Relaxed surfaces of RbBr (Fm-3m)

Miller indices refer to the conventional cell with roughly a = 6.9 Å. A slab's termination, or an adsorbate's site, needn't be the most stable one. Unless it was free, the lattice is the bulk crystal's, which may come from another functional.

A (311) slab (16 Br and 16 Rb atoms), relaxed in r2SCAN+rVV10:
32
Lattice="8.3854 0 0 2.7951 9.2704 0 0 0 32.4148" pbc="T T F"
Br 8.643 5.077 8.029
Rb 1.524 2.247 8.995
Rb 2.975 6.546 9.018
Br 5.499 8.528 10.014
Br 4.252 3.718 10.149
Rb 7.02 5.52 10.892
Rb 5.508 0.81 11.148
Br 8.366 2.496 12.008
Br 9.817 7.184 12.036
Rb 2.777 4.214 13.138
Rb 4.197 8.853 13.124
Br 5.608 5.904 14.102
Br 4.179 1.261 14.202
Rb 6.999 2.963 15.122
Rb 8.379 7.571 15.186
Br 8.38 0.007 16.196
Br 1.403 4.628 16.219
Rb 4.199 6.334 17.229
Rb 2.784 1.673 17.293
Br 5.604 3.374 18.213
Br 6.971 8.002 18.313
Rb 7.006 0.421 19.276
Rb 8.381 5.053 19.29
Br 1.417 2.139 20.407
Br 2.761 6.721 20.379
Rb 4.275 3.825 21.267
Rb 5.558 8.386 21.523
Br 5.531 0.918 22.266
Br 7.079 5.377 22.401
Rb 8.259 2.388 23.42
Rb 9.604 7.36 23.397
Br 3.935 8.828 24.385

A (110) slab (6 Br and 6 Rb atoms), relaxed in r2SCAN+rVV10:
12
Lattice="4.8413 0 0 0 6.8467 0 0 0 28.0033" pbc="T T F"
Rb 0 0 8.04
Br 0 3.423 7.999
Rb 2.421 3.423 10.326
Br 2.421 0 10.352
Rb 0 0 12.805
Br 0 3.423 12.792
Br 2.421 0 15.211
Rb 2.421 3.423 15.198
Rb 0 0 17.677
Br 0 3.423 17.651
Br 2.421 0 20.004
Rb 2.421 3.423 19.964

A (111) slab (8 Br and 8 Rb atoms), relaxed in r2SCAN+rVV10:
16
Lattice="4.8413 0 0 0 8.3854 0 0 0 31.7117" pbc="T T F"
Br 0 2.783 8.231
Rb 0 0.105 9.93
Rb 2.421 4.096 9.888
Br 2.421 1.33 11.945
Br 0 5.666 11.858
Rb 0 2.816 13.846
Rb 2.421 6.968 13.911
Br 0 0.025 15.858
Br 2.421 4.168 15.853
Rb 0 5.61 17.801
Rb 2.421 1.377 17.865
Br 0 2.862 19.767
Br 2.421 6.912 19.854
Rb 0 0.097 21.823
Rb 2.421 4.088 21.782
Br 2.421 1.41 23.48

A (100) slab (7 Br and 7 Rb atoms), relaxed in r2SCAN+rVV10 with the first 2 atoms held:
14
Lattice="4.8413 0 0 0 4.8413 0 0 0 36.44" pbc="T T F"
Br 0 0 18.22
Rb 2.421 2.421 18.22
Rb 0 0 7.97
Br 2.421 2.421 7.95
Br 0 0 11.371
Rb 2.421 2.421 11.366
Rb 0 0 14.797
Br 2.421 2.421 14.797
Rb 0 0 21.643
Br 2.421 2.421 21.643
Br 0 0 25.069
Rb 2.421 2.421 25.074
Rb 0 0 28.47
Br 2.421 2.421 28.49
